Relaxed structures: Pa-3 SrN2O6(100) on Fm-3m NaCl(100)

1 cell of SrN2O6(100) on 4 of NaCl(100), with [001] along [011]; the film is strained by +2.2% and +2.2% in the plane and +1.4% along its normal. The learned potential PET-MAD placed the film on the substrate, for up to three pairs of terminations. DFT then relaxed up to 6 Å on each side of the interface, with the rest of the substrate held and the rest of the film rigid, and the same atoms of each slab alone.

The interface (28 Cl, 20 N, 28 Na, 60 O and 10 Sr atoms), relaxed in r2SCAN+rVV10:
146
Lattice="7.8509 0 0 0 7.8509 0 0 0 51.2" pbc="T T F"
Cl 1.966 1.96 6.518
Cl 5.891 1.96 6.518
Cl 1.966 5.886 6.518
Cl 5.891 5.886 6.518
Na 0.003 3.925 6.624
Na 3.929 3.925 6.624
Na 0.003 7.85 6.624
Na 3.929 7.85 6.624
Na 1.974 1.968 9.331
Na 5.899 1.968 9.331
Na 1.974 5.893 9.331
Na 5.899 5.893 9.331
Cl 0.003 -0.001 9.363
Cl 3.928 -0.001 9.363
Cl 0.003 3.925 9.363
Cl 3.928 3.925 9.363
Na 0 0 12.13
Na 3.926 0 12.13
Cl 1.963 1.963 12.13
Cl 5.888 1.963 12.13
Na 0 3.926 12.13
Na 3.926 3.926 12.13
Cl 1.963 5.888 12.13
Cl 5.888 5.888 12.13
Cl 0 0 14.906
Cl 3.926 0 14.906
Na 1.963 1.963 14.906
Na 5.888 1.963 14.906
Cl 0 3.926 14.906
Cl 3.926 3.926 14.906
Na 1.963 5.888 14.906
Na 5.888 5.888 14.906
Na 0 0 17.681
Na 3.926 0 17.681
Cl 1.963 1.963 17.681
Cl 5.888 1.963 17.681
Na 0 3.926 17.681
Na 3.926 3.926 17.681
Cl 1.963 5.888 17.681
Cl 5.888 5.888 17.681
Cl 0.004 0.047 20.432
Na 5.901 5.885 20.402
Cl 3.926 0.029 20.488
Na 1.977 1.972 20.532
Na 5.884 1.972 20.525
Cl 0.01 3.886 20.497
Cl 3.923 3.909 20.473
Na 1.951 5.892 20.469
Cl 5.929 5.87 23.039
Na 7.849 0.006 23.141
Na 3.937 4.025 23.231
Cl 1.883 5.954 23.192
Na 3.949 7.792 23.294
Na 7.85 3.933 23.365
Cl 2.026 1.994 23.529
Cl 5.923 1.915 23.63
O 3.787 5.047 25.459
O 4.526 7.1 25.577
O 0.609 4.196 25.841
O 7.311 6.032 25.858
N 4.293 5.991 26.093
N 0.445 5.371 26.237
O 1.279 5.881 27.029
O 4.578 5.819 27.314
O 0.972 1.512 27.366
O 4.878 2.125 27.382
Sr 2.67 3.706 27.382
Sr 6.419 7.822 27.361
N 1.4 1.003 28.428
N 5.374 2.643 28.42
O 6.427 2.17 28.905
O 0.792 0.059 28.969
O 2.449 1.457 28.959
O 4.816 3.613 28.964
O 6.432 6.037 29.397
O 0.875 4.032 29.457
O 2.523 5.442 29.517
O 4.897 7.561 29.563
N 1.435 5.035 29.975
N 5.426 6.498 29.98
O 0.899 5.617 30.942
O 4.944 5.909 30.971
Sr 6.592 3.772 31.088
Sr 2.677 7.692 31.092
O 0.246 1.638 31.221
O 4.422 2.151 31.195
N 7.805 1.02 32.279
N 3.901 2.53 32.283
O 0.751 0.182 32.75
O 3.013 1.85 32.836
O 4.258 3.612 32.811
O 6.71 1.248 32.851
O 6.74 5.165 33.217
O 2.994 5.796 33.245
O 0.763 4.123 33.309
O 4.261 7.548 33.267
N 7.83 4.953 33.795
N 3.888 6.473 33.793
O 0.258 5.585 34.846
O 4.405 6.099 34.883
Sr 2.679 3.776 34.981
Sr 6.596 7.707 34.983
O 0.918 1.457 35.088
O 5.092 1.987 35.104
N 1.449 1.09 36.178
N 5.376 2.61 36.164
O 1.092 0.012 36.721
O 2.34 1.777 36.725
O 6.473 2.388 36.736
O 4.598 3.449 36.654
O 1.085 3.932 37.145
O 2.356 5.691 37.139
O 6.48 6.302 37.107
O 4.6 7.364 37.214
N 1.458 5.005 37.678
N 5.39 6.526 37.692
O 0.925 5.369 38.769
O 5.099 5.911 38.75
Sr 6.592 3.772 38.877
Sr 2.677 7.692 38.881
O 0.246 1.638 39.011
O 4.422 2.151 38.984
N 7.676 1.055 40.028
N 3.878 2.612 40.004
O 2.821 2.096 40.437
O 0.409 0.029 40.455
O 6.664 1.496 40.623
O 4.384 3.596 40.584
O 2.778 5.994 41.015
O 4.4 7.42 41.034
O 0.418 3.955 41.103
O 6.722 5.463 41.112
N 7.726 4.942 41.645
N 3.789 6.472 41.58
Sr 2.58 3.623 42.623
O 0.336 5.412 42.713
O 4.188 6.001 42.661
Sr 6.554 7.736 42.656
O 0.716 1.684 42.832
O 4.473 1.706 42.886
N 5.027 2.277 43.886
N 1.101 1.289 43.99
O 4.615 3.386 44.251
O 0.652 0.223 44.432
O 5.969 1.698 44.446
O 1.925 1.984 44.603

The strained slab of Pa-3 SrN2O6(100) alone (20 N, 60 O and 10 Sr atoms), relaxed in r2SCAN+rVV10:
90
Lattice="7.8509 0 0 0 7.8509 0 0 0 33.6" pbc="T T F"
O 3.262 5.643 7.276
O 7.194 5.839 7.294
O 0.691 4.143 7.503
O 4.621 7.335 7.459
N 0.253 5.238 7.882
N 4.168 6.256 7.861
O 4.647 5.75 8.938
O 0.747 5.769 8.939
O 1.092 1.56 9.123
O 4.957 2.08 9.089
Sr 6.618 7.62 9.145
Sr 2.699 3.882 9.163
N 5.433 2.577 10.136
N 1.52 1.075 10.193
O 0.943 0.097 10.724
O 6.457 2.077 10.66
O 4.892 3.57 10.672
O 2.531 1.574 10.753
O 6.44 5.997 11.217
O 0.915 3.997 11.299
O 2.503 5.476 11.257
O 4.864 7.488 11.258
N 5.395 6.458 11.736
N 1.441 5.038 11.761
O 0.918 5.635 12.726
O 4.89 5.89 12.728
Sr 6.59 3.762 12.855
Sr 2.675 7.683 12.859
O 0.244 1.628 12.988
O 4.42 2.142 12.962
N 7.803 1.011 14.045
N 3.899 2.521 14.049
O 0.749 0.172 14.516
O 6.708 1.238 14.617
O 3.011 1.84 14.603
O 4.256 3.602 14.578
O 6.738 5.155 14.983
O 2.992 5.786 15.011
O 4.259 7.539 15.034
O 0.761 4.114 15.076
N 7.828 4.943 15.561
N 3.886 6.463 15.56
O 0.256 5.575 16.613
Sr 2.677 3.766 16.748
O 4.403 6.09 16.65
Sr 6.594 7.697 16.75
O 0.916 1.447 16.855
O 5.09 1.977 16.871
N 1.447 1.081 17.944
N 5.374 2.6 17.931
O 4.596 3.439 18.421
O 1.09 0.002 18.487
O 2.338 1.768 18.492
O 6.471 2.378 18.503
O 1.083 3.922 18.912
O 2.354 5.681 18.906
O 6.478 6.293 18.874
O 4.598 7.354 18.98
N 1.456 4.995 19.445
N 5.388 6.516 19.459
O 0.923 5.359 20.536
O 5.097 5.902 20.517
Sr 6.59 3.762 20.644
Sr 2.675 7.683 20.648
O 0.244 1.628 20.777
O 4.42 2.142 20.751
N 7.674 1.045 21.794
N 3.876 2.602 21.77
O 0.406 0.019 22.221
O 2.819 2.087 22.204
O 6.662 1.487 22.389
O 4.382 3.586 22.35
O 2.776 5.984 22.782
O 4.398 7.41 22.801
O 0.416 3.946 22.869
O 6.72 5.453 22.878
N 3.787 6.463 23.347
N 7.724 4.933 23.412
Sr 2.578 3.613 24.39
O 4.186 5.991 24.428
Sr 6.551 7.726 24.422
O 0.334 5.402 24.479
O 0.714 1.675 24.598
O 4.471 1.696 24.652
N 5.025 2.267 25.652
N 1.099 1.279 25.756
O 4.613 3.377 26.017
O 0.65 0.213 26.199
O 5.967 1.689 26.212
O 1.923 1.974 26.369
